Relaxed structures from a DFT study of gaseous W(NH2)3; name: triamidotungsten

They can include metastable forms and fragments. An ion may have rearranged or come apart. Learned potentials proposed many of the starting structures.

The neutral form of W(NH2)3 (6 H, 3 N and 1 W atoms, quartet), relaxed in ωB97X-D3(BJ):
10
pbc="F F F"
W 0 0 0
N 1.467 0.358 -1.266
H 1.803 1.276 -1.523
H 1.997 -0.349 -1.756
N 0.381 -0.175 1.925
H 0.625 -1.037 2.393
H 0.361 0.582 2.594
N -1.847 -0.182 -0.659
H -2.502 0.58 -0.773
H -2.283 -1.051 -0.935

The cation of W(NH2)3 (6 H, 3 N and 1 W atoms, charge +1, triplet), relaxed in ωB97X-D3(BJ):
10
pbc="F F F"
W 0.21 -0.312 0.016
N 1.385 0.416 -1.289
H 2.169 1.036 -1.117
H 1.215 0.335 -2.288
N 0.3 -0.14 1.908
H -0.405 -0.527 2.529
H 0.95 0.437 2.431
N -1.58 -0.391 -0.606
H -2.212 0.399 -0.685
H -2.031 -1.253 -0.898

The anion of W(NH2)3 (6 H, 3 N and 1 W atoms, charge -1, triplet), relaxed in ωB97X-D3(BJ):
10
pbc="F F F"
W 0 0.001 0
N 1.485 0.358 -1.27
H 1.799 1.281 -1.538
H 2.023 -0.363 -1.733
N 0.376 -0.183 1.942
H 0.6 -1.058 2.398
H 0.367 0.584 2.601
N -1.861 -0.173 -0.671
H -2.508 0.599 -0.769
H -2.282 -1.046 -0.961
